Relaxed surfaces of VLiMg3O5 (Cm)

Miller indices refer to the conventional cell with roughly a = 9.8 Å, b = 2.9 Å, c = 7.3 Å, beta = 119.5°. A slab's termination, or an adsorbate's site, needn't be the most stable one. Unless it was free, the lattice is the bulk crystal's, which may come from another functional.

A (31-2) slab (4 Li, 12 Mg, 20 O and 4 V atoms), relaxed in r2SCAN+U with the first 10 atoms held:
40
Lattice="6.5645 0 0 0.087 6.6734 0 0 0 20.9937" pbc="T T F"
O 5.998 4.536 5.976
O 4.542 0.645 6.078
Mg 2.617 1.286 6.121
Mg 5.264 2.586 6.098
O 3.279 3.326 6.091
V 1.308 4.077 6.144
Mg 4.085 5.314 6.144
O 2.037 5.915 6.093
Li 6.583 6.602 6.13
O 0.732 2.075 6.189
O 5.317 2.576 8.145
Mg 4.618 0.601 8.16
O 2.592 1.34 8.203
V 0.633 2.026 8.221
Mg 3.399 3.336 8.22
O 1.378 3.993 8.172
Li 5.934 4.644 8.198
O 3.979 5.325 8.192
Mg 2.02 5.992 8.182
O 0.024 0.035 8.294
O 0.7 2.01 10.237
V 6.509 0.022 10.307
O 4.632 0.589 10.253
Mg 2.723 1.344 10.32
Li 5.262 2.681 10.274
O 3.29 3.337 10.277
Mg 1.337 4.012 10.278
Mg 4.032 5.281 10.257
O 2.012 6.028 10.282
O 5.995 4.724 10.372
Li 4.578 0.701 12.338
Mg 0.649 2.012 12.347
Mg 3.35 3.266 12.334
O 0.122 6.648 12.316
O 2.588 1.356 12.383
O 1.333 4.051 12.398
V 5.926 4.672 12.372
O 4.031 5.252 12.382
Mg 2.133 6.037 12.361
O 5.367 2.823 12.508

A (31-2) slab with H added as an adsorbate (1 H, 4 Li, 12 Mg, 20 O and 4 V atoms, net moment 1 μB), relaxed in r2SCAN+U with the first 10 atoms held:
41
Lattice="6.5645 0 0 0.087 6.6734 0 0 0 20.9937" pbc="T T F"
O 5.364 2.82 5.976
Li 4.578 0.708 6.147
O 2.594 1.358 6.11
Mg 0.652 2.016 6.137
O 1.335 4.05 6.088
V 5.925 4.672 6.105
O 4.028 5.256 6.109
Mg 2.133 6.036 6.124
Mg 3.35 3.271 6.155
O 0.12 6.654 6.17
O 5.992 4.732 8.109
V 6.521 0.029 8.169
O 4.632 0.587 8.228
Mg 2.708 1.351 8.173
O 0.698 2.009 8.234
Li 5.273 2.681 8.201
O 3.297 3.339 8.214
Mg 1.328 4.004 8.209
Mg 4.03 5.278 8.224
O 2.008 6.032 8.216
O 0.027 0.071 10.213
Mg 4.61 0.61 10.259
O 2.623 1.333 10.317
V 0.628 2.043 10.31
Mg 3.386 3.321 10.278
O 1.37 3.954 10.284
Li 5.938 4.68 10.325
O 3.986 5.35 10.303
Mg 2.024 5.984 10.329
O 5.289 2.546 10.375
Mg 3.973 5.221 12.334
Li 0.206 6.538 12.282
Mg 2.512 1.347 12.405
O 0.619 2.007 12.361
Mg 5.293 2.751 12.397
O 3.319 3.279 12.388
V 1.284 4.056 12.398
O 2.109 6.026 12.399
O 4.521 0.725 12.643
O 5.876 4.683 12.551
H 4.865 0.448 13.499

A (31-2) slab with H added as an adsorbate (1 H, 4 Li, 12 Mg, 20 O and 4 V atoms, net moment 1 μB), relaxed in r2SCAN+U with the first 10 atoms held:
41
Lattice="6.5645 0 0 0.087 6.6734 0 0 0 20.9937" pbc="T T F"
O 5.998 4.536 5.976
O 4.542 0.645 6.078
Mg 2.617 1.286 6.121
Mg 5.264 2.586 6.098
O 3.279 3.326 6.091
V 1.308 4.077 6.144
Mg 4.085 5.314 6.144
O 2.037 5.915 6.093
Li 6.583 6.602 6.13
O 0.732 2.075 6.189
Mg 4.622 0.595 8.155
O 2.592 1.343 8.196
V 0.627 2.027 8.215
O 5.316 2.572 8.152
Mg 3.398 3.346 8.215
O 1.382 3.991 8.173
Li 5.932 4.637 8.245
O 3.971 5.33 8.197
Mg 2.013 5.987 8.18
O 0.025 0.044 8.287
V 6.511 0.016 10.304
O 4.617 0.598 10.257
Mg 2.731 1.343 10.258
O 0.733 1.994 10.265
Li 5.233 2.691 10.29
O 3.28 3.321 10.282
Mg 1.31 3.996 10.281
O 5.991 4.729 10.336
Mg 4.036 5.295 10.277
O 2.01 6.049 10.286
O 0.069 0.061 12.299
Li 4.734 0.629 12.269
Mg 3.364 3.402 12.309
Mg 2.018 5.913 12.34
Mg 0.503 2.075 12.35
O 1.376 3.961 12.388
V 5.899 4.687 12.42
O 3.908 5.349 12.39
O 2.528 1.359 12.571
O 5.211 2.708 12.556
H 2.945 1.286 13.438

A (31-2) slab with H added as an adsorbate (1 H, 4 Li, 12 Mg, 20 O and 4 V atoms, net moment 1 μB), relaxed in r2SCAN+U with the first 10 atoms held:
41
Lattice="6.5645 0 0 0.087 6.6734 0 0 0 20.9937" pbc="T T F"
O 5.998 4.536 5.976
O 4.542 0.645 6.078
Mg 2.617 1.286 6.121
Mg 5.264 2.586 6.098
O 3.279 3.326 6.091
V 1.308 4.077 6.144
Mg 4.085 5.314 6.144
O 2.037 5.915 6.093
Li 6.583 6.602 6.13
O 0.732 2.075 6.189
O 0.048 0.084 8.22
Mg 4.635 0.591 8.179
O 2.591 1.339 8.197
V 0.629 2 8.233
O 5.319 2.577 8.164
Mg 3.411 3.333 8.218
O 1.368 3.949 8.196
Li 5.937 4.645 8.176
O 3.99 5.315 8.2
Mg 2.013 5.981 8.189
Mg 2.706 1.329 10.228
Li 5.232 2.605 10.229
V 6.549 0.026 10.337
O 4.548 0.628 10.283
O 3.304 3.307 10.306
Mg 1.345 3.979 10.298
Mg 4.033 5.317 10.261
O 2.076 6.006 10.313
O 0.754 2.002 10.373
O 5.986 4.672 10.426
Li 4.689 0.525 12.244
Mg 3.384 3.389 12.324
V 5.948 4.716 12.335
Mg 0.531 2.044 12.406
O 1.384 3.985 12.419
O 3.979 5.326 12.4
Mg 2.061 5.921 12.351
O 0.138 6.628 12.518
O 2.566 1.366 12.692
O 5.314 2.897 12.657
H 2.847 1.284 13.612

A (31-2) slab with H added as an adsorbate (1 H, 4 Li, 12 Mg, 20 O and 4 V atoms, net moment 1 μB), relaxed in r2SCAN+U with the first 10 atoms held:
41
Lattice="6.5645 0 0 0.087 6.6734 0 0 0 20.9937" pbc="T T F"
O 5.364 2.82 5.976
Li 4.578 0.708 6.147
O 2.594 1.358 6.11
Mg 0.652 2.016 6.137
O 1.335 4.05 6.088
V 5.925 4.672 6.105
O 4.028 5.256 6.109
Mg 2.133 6.036 6.124
Mg 3.35 3.271 6.155
O 0.12 6.654 6.17
O 5.99 4.727 8.11
V 6.503 0.023 8.175
O 4.626 0.582 8.239
Mg 2.722 1.352 8.168
O 0.702 2.007 8.246
Li 5.262 2.676 8.22
O 3.301 3.34 8.21
Mg 1.336 4.003 8.209
Mg 4.031 5.283 8.228
O 2.011 6.03 8.194
O 0.024 0.025 10.205
Mg 2.001 5.98 10.246
Mg 4.607 0.612 10.324
O 2.587 1.323 10.286
V 0.632 2.023 10.282
O 5.329 2.591 10.324
Mg 3.4 3.357 10.277
O 1.402 4.003 10.281
Li 5.962 4.626 10.273
O 3.943 5.353 10.325
Mg 2.675 1.405 12.342
O 0.69 1.94 12.3
Li 6.447 6.671 12.295
O 4.537 0.655 12.393
Mg 5.279 2.613 12.403
O 3.355 3.321 12.368
V 1.278 3.954 12.377
Mg 4.148 5.291 12.377
O 5.953 4.553 12.627
O 2.125 6.022 12.632
H 1.781 6.096 13.53

A (31-2) slab with H added as an adsorbate (1 H, 4 Li, 12 Mg, 20 O and 4 V atoms, net moment 1 μB), relaxed in r2SCAN+U with the first 10 atoms held:
41
Lattice="6.5645 0 0 0.087 6.6734 0 0 0 20.9937" pbc="T T F"
O 5.998 4.536 5.976
O 4.542 0.645 6.078
Mg 2.617 1.286 6.121
Mg 5.264 2.586 6.098
O 3.279 3.326 6.091
V 1.308 4.077 6.144
Mg 4.085 5.314 6.144
O 2.037 5.915 6.093
Li 6.583 6.602 6.13
O 0.732 2.075 6.189
O 5.313 2.574 8.148
Mg 4.619 0.606 8.156
O 2.595 1.345 8.21
V 0.63 2.027 8.224
Mg 3.395 3.331 8.219
O 1.385 3.993 8.177
Li 5.95 4.648 8.205
O 3.976 5.326 8.176
Mg 2.01 5.992 8.183
O 0.022 0.038 8.291
O 0.708 2.014 10.234
Mg 4.042 5.281 10.192
V 6.496 0.021 10.316
O 4.612 0.561 10.259
Mg 2.722 1.337 10.329
Li 5.276 2.738 10.289
O 3.318 3.36 10.308
Mg 1.334 4.009 10.297
O 2.032 6.011 10.292
O 5.974 4.743 10.37
O 0.035 0.043 12.291
Li 4.693 0.891 12.287
O 2.595 1.308 12.391
Mg 0.646 2.017 12.356
Mg 3.337 3.185 12.377
O 1.417 3.988 12.394
V 6.008 4.615 12.438
Mg 2.016 6.044 12.35
O 5.32 2.725 12.55
O 3.889 5.234 12.664
H 4.104 5.562 13.545

A (31-2) slab with H added as an adsorbate (1 H, 4 Li, 12 Mg, 20 O and 4 V atoms, net moment 1 μB), relaxed in r2SCAN+U with the first 10 atoms held:
41
Lattice="6.5645 0 0 0.087 6.6734 0 0 0 20.9937" pbc="T T F"
O 5.364 2.82 5.976
Li 4.578 0.708 6.147
O 2.594 1.358 6.11
Mg 0.652 2.016 6.137
O 1.335 4.05 6.088
V 5.925 4.672 6.105
O 4.028 5.256 6.109
Mg 2.133 6.036 6.124
Mg 3.35 3.271 6.155
O 0.12 6.654 6.17
O 5.993 4.728 8.103
V 6.514 0.029 8.18
O 4.635 0.594 8.242
Mg 2.719 1.346 8.176
O 0.694 2.01 8.248
Li 5.258 2.666 8.199
O 3.299 3.337 8.209
Mg 1.344 4.007 8.208
Mg 4.022 5.288 8.226
O 2.014 6.028 8.207
Li 5.952 4.63 10.088
O 0.019 0.028 10.195
Mg 4.618 0.594 10.331
O 2.599 1.342 10.281
V 0.638 2.034 10.284
Mg 3.393 3.329 10.277
O 1.349 3.998 10.282
O 3.999 5.311 10.304
Mg 2.007 5.973 10.331
O 5.329 2.606 10.365
Li 0.058 0.084 12.293
O 0.682 1.985 12.311
Mg 3.985 5.337 12.34
O 4.557 0.608 12.413
Mg 2.614 1.275 12.369
Mg 5.243 2.503 12.409
O 3.348 3.284 12.394
V 1.376 3.999 12.381
O 2.06 5.998 12.409
O 5.842 4.499 12.929
H 5.918 4.714 13.863

A (31-2) slab with H added as an adsorbate (1 H, 4 Li, 12 Mg, 20 O and 4 V atoms, net moment 1 μB), relaxed in r2SCAN+U with the first 10 atoms held:
41
Lattice="6.5645 0 0 0.087 6.6734 0 0 0 20.9937" pbc="T T F"
O 5.998 4.536 5.976
O 4.542 0.645 6.078
Mg 2.617 1.286 6.121
Mg 5.264 2.586 6.098
O 3.279 3.326 6.091
V 1.308 4.077 6.144
Mg 4.085 5.314 6.144
O 2.037 5.915 6.093
Li 6.583 6.602 6.13
O 0.732 2.075 6.189
O 5.316 2.573 8.139
Mg 4.619 0.591 8.16
O 2.59 1.345 8.206
V 0.639 2.024 8.214
Mg 3.39 3.345 8.211
O 1.383 3.992 8.172
Li 5.944 4.665 8.231
O 3.976 5.328 8.195
Mg 2.016 5.991 8.189
O 0.024 0.037 8.297
Li 5.269 2.722 10.098
O 0.679 2.025 10.245
V 6.507 0.02 10.326
O 4.632 0.594 10.255
Mg 2.732 1.345 10.317
O 3.317 3.329 10.276
Mg 1.325 4.024 10.292
Mg 4.041 5.276 10.284
O 2.004 6.032 10.28
O 5.989 4.699 10.36
O 0.072 0.091 12.323
Li 4.493 0.555 12.296
Mg 0.718 2.034 12.325
Mg 3.296 3.325 12.32
O 2.629 1.371 12.381
O 1.382 4.007 12.404
V 5.969 4.792 12.445
O 3.946 5.276 12.405
Mg 2.112 6.04 12.366
O 5.316 2.719 12.852
H 5.238 2.531 13.794
